Relaxed structures from a DFT study of Ni on Zr's site at the I2 stacking fault on (0001) in Zr (P63/mmc)

They can include metastable forms and reference structures, such as a clean host or a free molecule. Learned potentials proposed many of the starting structures, and made any amorphous part.

A guest at one site (NiZr119), relaxed in r2SCAN:
120
Lattice="9.7341 -5.62 0 0 11.24 0 -1.6224 -0.9367 25.819" pbc="T T T"
Zr 6.475 -3.76 2.565
Zr 1.608 -0.946 2.573
Zr 4.848 -0.94 2.58
Zr 8.089 -0.947 2.568
Zr -0.015 1.866 2.573
Zr 3.221 1.86 2.568
Zr 6.474 1.861 2.576
Zr 1.61 4.668 2.58
Zr 4.848 4.676 2.576
Zr 8.094 4.673 2.571
Zr -0.018 7.488 2.565
Zr 3.225 7.479 2.568
Zr 4.84 -2.82 5.135
Zr 8.096 -2.819 5.144
Zr 4.833 2.791 5.144
Zr -0.022 5.602 5.135
Zr 1.607 8.421 5.144
Zr -0.033 -0.019 5.174
Zr 3.212 -0.015 5.159
Zr 6.47 -0.013 5.168
Zr 1.593 2.789 5.159
Zr 8.086 2.811 5.151
Zr 3.224 5.609 5.168
Zr 6.477 5.598 5.151
Zr 6.434 -3.747 7.697
Zr 8.094 -0.968 7.74
Zr 3.219 1.858 7.742
Zr 6.458 1.878 7.747
Zr 4.855 4.654 7.747
Zr 8.143 4.701 7.75
Zr -0.028 7.446 7.697
Zr 3.209 7.493 7.74
Zr 4.811 -0.953 7.755
Zr 1.517 -0.946 7.757
Zr -0.061 1.787 7.757
Zr 1.58 4.643 7.755
Ni 0.478 0.276 10.03
Zr 4.884 -2.839 10.315
Zr 8.122 -2.837 10.295
Zr 3.199 -0.021 10.322
Zr 6.47 -0.009 10.311
Zr 1.582 2.781 10.322
Zr 4.831 2.789 10.332
Zr 8.129 2.873 10.293
Zr -0.017 5.649 10.315
Zr 3.227 5.607 10.311
Zr 6.553 5.604 10.293
Zr 1.604 8.453 10.295
Zr 8.176 -4.695 12.803
Zr 0.022 9.429 12.803
Zr 3.307 -1.884 12.911
Zr 6.545 -1.868 12.882
Zr 1.637 0.945 12.869
Zr 4.879 0.931 12.9
Zr 8.133 0.993 12.872
Zr 0.022 3.806 12.911
Zr 3.246 3.76 12.9
Zr 6.498 3.751 12.901
Zr 4.926 6.547 12.872
Zr 1.655 6.602 12.882
Zr 6.54 -3.76 15.435
Zr 1.631 -0.933 15.442
Zr 0.008 1.879 15.442
Zr 8.15 4.706 15.433
Zr 0.014 7.544 15.435
Zr 4.889 -0.938 15.486
Zr 8.128 -0.908 15.48
Zr 3.238 1.87 15.461
Zr 6.503 1.882 15.482
Zr 1.632 4.703 15.486
Zr 4.881 4.691 15.482
Zr 3.278 7.493 15.48
Zr 8.124 -4.68 18.048
Zr 0.009 9.376 18.048
Zr 3.249 -1.865 18.067
Zr 6.499 -1.875 18.054
Zr 1.626 0.939 18.051
Zr 4.875 0.944 18.062
Zr 8.125 0.944 18.058
Zr 0.009 3.746 18.067
Zr 3.255 3.75 18.062
Zr 6.506 3.756 18.06
Zr 1.626 6.566 18.054
Zr 4.88 6.564 18.058
Zr 6.492 -3.744 20.633
Zr 1.624 -0.933 20.637
Zr 4.872 -0.937 20.64
Zr 8.112 -0.937 20.637
Zr 0.004 1.873 20.637
Zr 3.243 1.872 20.635
Zr 6.491 1.878 20.638
Zr 1.624 4.688 20.64
Zr 4.872 4.682 20.638
Zr 8.113 4.684 20.635
Zr 0.003 7.495 20.633
Zr 3.245 7.493 20.637
Zr 8.106 -4.688 23.22
Zr 3.239 -1.877 23.224
Zr 6.484 -1.877 23.224
Zr 1.618 0.934 23.221
Zr 4.861 0.934 23.222
Zr 8.107 0.932 23.219
Zr -0.006 3.743 23.224
Zr 3.239 3.742 23.222
Zr 6.486 3.745 23.229
Zr 1.616 6.554 23.224
Zr 4.86 6.555 23.219
Zr -0.007 9.364 23.22
Zr 6.48 -3.756 25.802
Zr 1.613 -0.944 25.805
Zr 4.855 -0.942 25.809
Zr 8.104 -0.942 25.806
Zr -0.011 1.869 25.805
Zr 3.236 1.868 25.805
Zr 6.478 1.864 25.804
Zr 1.612 4.676 25.809
Zr 4.853 4.678 25.804
Zr 8.105 4.679 25.809
Zr -0.013 7.49 25.802
Zr 3.236 7.49 25.806

A guest at one site (NiZr119), relaxed in r2SCAN:
120
Lattice="9.7341 -5.62 0 0 11.24 0 -1.6224 -0.9367 25.819" pbc="T T T"
Zr 4.875 -2.801 0.007
Zr 0.012 0.007 0.012
Zr 3.245 0.003 0.017
Zr 1.625 2.808 0.017
Zr 4.861 2.806 0.002
Zr 0.011 5.622 0.007
Zr 6.51 -3.754 2.59
Zr 1.665 -0.935 2.609
Zr 4.835 -0.899 2.605
Zr 8.092 -0.946 2.55
Zr 0.023 1.909 2.609
Zr 6.499 1.879 2.556
Zr 1.639 4.636 2.605
Zr 4.876 4.689 2.556
Zr 8.1 4.677 2.568
Zr 0.004 7.515 2.59
Zr 3.226 7.481 2.55
Zr 3.226 1.863 2.662
Zr 4.862 -2.801 5.107
Zr -0.049 -0.028 5.115
Zr 6.527 -0.005 5.119
Zr 4.848 2.799 5.127
Zr 0.005 5.611 5.107
Zr 3.259 5.655 5.119
Zr 8.123 -2.809 5.163
Zr 8.075 2.791 5.167
Zr 6.455 5.598 5.167
Zr 1.629 8.439 5.163
Zr 3.26 0.118 5.359
Zr 1.732 2.764 5.359
Zr 6.399 -3.814 7.725
Zr 4.937 -1.032 7.7
Zr 8.133 -0.968 7.723
Zr 1.48 -0.909 7.698
Zr -0.047 1.737 7.698
Zr 6.22 1.755 7.73
Ni 3.316 1.914 7.745
Zr 4.63 4.509 7.73
Zr 7.983 4.609 7.734
Zr 1.575 4.791 7.7
Zr -0.103 7.449 7.725
Zr 3.228 7.527 7.723
Zr 3.287 0.127 10.009
Zr 1.753 2.783 10.009
Zr 4.895 -2.777 10.336
Zr 8.154 -2.839 10.267
Zr -0.037 -0.021 10.301
Zr 6.541 -0.027 10.317
Zr 8.101 2.777 10.297
Zr 0.042 5.628 10.336
Zr 6.455 5.627 10.297
Zr 3.247 5.678 10.317
Zr 1.618 8.481 10.267
Zr 4.906 2.833 10.354
Zr 1.674 0.967 12.746
Zr 3.255 -1.814 12.801
Zr 4.869 0.91 12.841
Zr 0.056 3.726 12.801
Zr 3.222 3.762 12.841
Zr 8.115 -4.682 12.894
Zr 6.529 -1.887 12.908
Zr 8.118 0.949 12.91
Zr 6.482 3.743 12.891
Zr 1.631 6.598 12.908
Zr 4.881 6.556 12.91
Zr 0.003 9.369 12.894
Zr 1.642 -0.907 15.428
Zr 0.035 1.876 15.428
Zr 3.252 1.877 15.434
Zr 6.508 -3.75 15.496
Zr 4.878 -0.934 15.458
Zr 8.152 -0.947 15.462
Zr 6.485 1.864 15.47
Zr 1.63 4.692 15.458
Zr 4.857 4.684 15.47
Zr 8.121 4.688 15.483
Zr 0.006 7.511 15.496
Zr 3.256 7.533 15.462
Zr 3.247 -1.862 18.049
Zr 1.628 0.94 18.04
Zr 0.011 3.743 18.049
Zr 8.128 -4.673 18.066
Zr 6.496 -1.864 18.064
Zr 4.87 0.942 18.057
Zr 8.118 0.938 18.067
Zr 3.251 3.746 18.057
Zr 6.497 3.751 18.062
Zr 1.634 6.557 18.064
Zr 4.871 6.561 18.067
Zr 0.017 9.375 18.066
Zr 6.497 -3.742 20.647
Zr 1.629 -0.927 20.642
Zr 4.874 -0.935 20.639
Zr 8.119 -0.938 20.641
Zr 0.012 1.874 20.642
Zr 3.246 1.874 20.638
Zr 6.493 1.878 20.642
Zr 1.627 4.688 20.639
Zr 4.873 4.684 20.642
Zr 8.117 4.686 20.641
Zr 0.007 7.498 20.647
Zr 3.248 7.5 20.641
Zr 8.12 -4.686 23.233
Zr 3.241 -1.874 23.231
Zr 6.495 -1.868 23.23
Zr 1.628 0.94 23.24
Zr 4.865 0.942 23.223
Zr 8.116 0.932 23.232
Zr -0.002 3.744 23.231
Zr 3.249 3.742 23.223
Zr 6.502 3.754 23.232
Zr 1.63 6.559 23.23
Zr 4.866 6.563 23.232
Zr 0.001 9.375 23.233
Zr 6.5 -3.757 25.809
Zr 4.859 -0.938 25.799
Zr 6.493 1.871 25.806
Zr 1.617 4.677 25.799
Zr 4.866 4.687 25.806
Zr -0.003 7.508 25.809

A guest at one site (NiZr119), relaxed in r2SCAN:
120
Lattice="9.7341 -5.62 0 0 11.24 0 -1.6224 -0.9367 25.819" pbc="T T T"
Zr 3.244 0.069 0.089
Zr 1.681 2.775 0.089
Zr 4.811 2.778 0.08
Zr 6.486 -3.747 2.556
Zr 8.151 -0.959 2.551
Zr 1.583 -0.866 2.559
Zr 4.901 -0.87 2.559
Zr 0.042 1.804 2.559
Zr 6.437 1.805 2.558
Zr 1.697 4.68 2.559
Zr 4.782 4.672 2.558
Zr 8.069 4.659 2.55
Zr -0.002 7.49 2.556
Zr 3.245 7.538 2.551
Ni 3.249 1.876 2.676
Zr 3.241 0.08 5.008
Zr 1.69 2.767 5.008
Zr 4.795 2.769 5.015
Zr 4.861 -2.78 5.112
Zr 8.138 -2.823 5.109
Zr -0.037 -0.022 5.139
Zr 6.52 -0.021 5.138
Zr 8.079 2.795 5.108
Zr 0.023 5.6 5.112
Zr 6.46 5.599 5.108
Zr 3.242 5.656 5.138
Zr 1.624 8.459 5.109
Zr 3.239 1.87 7.615
Zr 6.485 -3.751 7.679
Zr 1.643 -0.927 7.691
Zr 4.835 -0.926 7.692
Zr 8.095 -0.935 7.709
Zr 0.018 1.886 7.691
Zr 6.463 1.885 7.692
Zr 1.616 4.65 7.692
Zr 4.864 4.655 7.692
Zr 8.113 4.684 7.708
Zr -0.006 7.492 7.679
Zr 3.238 7.478 7.709
Zr 4.866 -2.813 10.281
Zr 8.105 -2.815 10.283
Zr -0.005 -0.003 10.295
Zr 3.238 0.003 10.277
Zr 6.485 -0.003 10.296
Zr 1.622 2.803 10.277
Zr 4.857 2.804 10.276
Zr 8.109 2.805 10.284
Zr -0.003 5.62 10.281
Zr 3.24 5.618 10.296
Zr 6.483 5.62 10.284
Zr 1.615 8.427 10.283
Zr 8.116 -4.679 12.885
Zr 3.249 -1.868 12.878
Zr 6.495 -1.872 12.886
Zr 1.628 0.94 12.887
Zr 4.872 0.941 12.883
Zr 8.12 0.939 12.886
Zr 0.007 3.747 12.878
Zr 3.251 3.749 12.883
Zr 6.493 3.749 12.881
Zr 1.626 6.561 12.886
Zr 4.873 6.562 12.886
Zr 0.006 9.368 12.885
Zr 6.496 -3.746 15.484
Zr 1.629 -0.934 15.482
Zr 4.871 -0.934 15.477
Zr 8.12 -0.934 15.481
Zr 0.006 1.877 15.482
Zr 3.251 1.877 15.483
Zr 6.495 1.875 15.48
Zr 1.627 4.685 15.477
Zr 4.871 4.687 15.48
Zr 8.118 4.687 15.478
Zr 0.004 7.498 15.484
Zr 3.251 7.5 15.481
Zr 8.116 -4.683 18.078
Zr 3.245 -1.872 18.077
Zr 6.491 -1.871 18.073
Zr 1.626 0.939 18.083
Zr 4.869 0.94 18.077
Zr 8.114 0.938 18.082
Zr 0.001 3.746 18.077
Zr 3.248 3.747 18.077
Zr 6.494 3.749 18.072
Zr 1.625 6.557 18.073
Zr 4.869 6.558 18.082
Zr 0.002 9.37 18.078
Zr 4.868 -0.936 20.649
Zr 1.623 4.683 20.649
Zr 6.494 -3.746 20.659
Zr 1.623 -0.925 20.671
Zr 8.115 -0.937 20.66
Zr 0.01 1.868 20.671
Zr 3.237 1.869 20.671
Zr 6.49 1.874 20.659
Zr 4.868 4.683 20.659
Zr 8.113 4.684 20.652
Zr 0.003 7.497 20.659
Zr 3.246 7.496 20.66
Zr 8.134 -4.668 23.244
Zr 3.22 -1.859 23.243
Zr 6.484 -1.87 23.231
Zr 4.847 0.951 23.241
Zr 0 3.718 23.243
Zr 3.247 3.722 23.241
Zr 6.494 3.749 23.232
Zr 1.622 6.55 23.231
Zr 0.025 9.379 23.244
Zr 1.622 0.936 23.324
Zr 8.113 0.939 23.254
Zr 4.87 6.557 23.254
Zr 6.521 -3.767 25.815
Zr 3.249 -3.71 25.811
Zr 4.889 -0.95 25.79
Zr 6.46 1.852 25.815
Zr -1.588 4.669 25.811
Zr 1.622 4.709 25.79
Zr 4.833 4.668 25.815
Zr 8.088 4.67 25.789
Zr -0.002 7.531 25.815

A guest at one site (NiZr119), relaxed in r2SCAN:
120
Lattice="9.7341 -5.62 0 0 11.24 0 -1.6224 -0.9367 25.819" pbc="T T T"
Ni -0.004 -0.002 0.116
Zr 1.554 -0.897 2.439
Zr 0 1.794 2.439
Zr 8.177 4.721 2.447
Zr 8.113 -0.968 2.538
Zr 4.838 -0.924 2.535
Zr 6.515 1.89 2.535
Zr 1.618 4.652 2.535
Zr 4.895 4.697 2.535
Zr 3.218 7.51 2.538
Zr 6.458 -3.73 2.564
Zr 3.276 1.891 2.565
Zr -0.001 7.457 2.564
Zr -0.001 -0.001 5.028
Zr 4.871 -2.814 5.121
Zr 8.133 -2.823 5.102
Zr 3.222 -0.015 5.101
Zr 6.486 -0.001 5.092
Zr 1.598 2.798 5.101
Zr 4.86 2.806 5.122
Zr 8.108 2.832 5.103
Zr -0.001 5.626 5.121
Zr 3.242 5.617 5.092
Zr 6.506 5.606 5.103
Zr 1.621 8.455 5.102
Zr 6.487 -3.751 7.708
Zr 1.615 -0.938 7.688
Zr 4.86 -0.936 7.698
Zr 8.104 -0.943 7.698
Zr -0.005 1.868 7.688
Zr 3.238 1.869 7.706
Zr 6.487 1.869 7.699
Zr 1.619 4.677 7.698
Zr 4.863 4.683 7.699
Zr 8.11 4.682 7.687
Zr -0.005 7.494 7.708
Zr 3.235 7.489 7.698
Zr 4.861 -2.813 10.298
Zr 8.108 -2.814 10.296
Zr -0.008 -0.005 10.282
Zr 3.238 -0.004 10.293
Zr 6.483 -0.005 10.291
Zr 1.615 2.806 10.293
Zr 4.86 2.806 10.299
Zr 8.104 2.807 10.295
Zr -0.006 5.617 10.298
Zr 3.237 5.617 10.291
Zr 6.483 5.615 10.295
Zr 1.617 8.428 10.296
Zr 8.118 -4.684 12.893
Zr 3.251 -1.871 12.896
Zr 6.496 -1.871 12.894
Zr 1.624 0.938 12.886
Zr 4.871 0.938 12.893
Zr 8.116 0.941 12.89
Zr 3.248 3.75 12.893
Zr 6.494 3.749 12.899
Zr 0.006 3.751 12.896
Zr 1.628 6.561 12.894
Zr 4.873 6.558 12.89
Zr 0.003 9.372 12.893
Zr 6.495 -3.745 15.488
Zr 1.625 -0.934 15.488
Zr 4.872 -0.933 15.496
Zr 8.116 -0.932 15.486
Zr 0.004 1.874 15.488
Zr 3.247 1.875 15.484
Zr 6.492 1.875 15.489
Zr 1.628 4.686 15.496
Zr 4.87 4.685 15.489
Zr 8.115 4.685 15.494
Zr 0.004 7.498 15.488
Zr 3.251 7.495 15.486
Zr 8.114 -4.693 18.099
Zr 3.244 -1.871 18.086
Zr 6.491 -1.875 18.087
Zr 1.624 0.938 18.078
Zr 4.87 0.939 18.087
Zr 8.113 0.939 18.077
Zr 0.001 3.745 18.086
Zr 3.249 3.748 18.087
Zr 6.5 3.753 18.099
Zr 1.622 6.559 18.087
Zr 4.87 6.557 18.077
Zr -0.007 9.373 18.099
Zr 8.114 -0.929 20.65
Zr 3.252 7.491 20.65
Zr 6.515 -3.759 20.664
Zr 1.603 -0.949 20.664
Zr 4.868 -0.936 20.674
Zr -0.021 1.863 20.664
Zr 3.242 1.872 20.652
Zr 6.49 1.899 20.663
Zr 1.624 4.684 20.674
Zr 4.89 4.671 20.663
Zr 8.115 4.685 20.746
Zr 0.002 7.521 20.664
Zr 3.216 -1.853 23.238
Zr 6.487 -1.909 23.236
Zr 8.113 0.91 23.213
Zr 1.647 0.951 23.213
Zr 4.901 0.953 23.239
Zr 0.003 3.712 23.238
Zr 3.276 3.768 23.239
Zr 1.591 6.573 23.236
Zr 4.844 6.571 23.213
Zr 8.113 -4.751 23.331
Zr 6.547 3.78 23.326
Zr -0.058 9.401 23.331
Zr 6.455 -3.815 25.797
Zr 8.111 -0.982 25.791
Zr 1.578 -0.87 25.797
Zr 4.869 -0.937 25.795
Zr 0.036 1.802 25.797
Zr 3.285 1.897 25.792
Zr 6.573 1.885 25.797
Zr 1.624 4.685 25.795
Zr 4.919 4.75 25.797
Zr -0.077 7.498 25.797
Zr 3.205 7.515 25.791
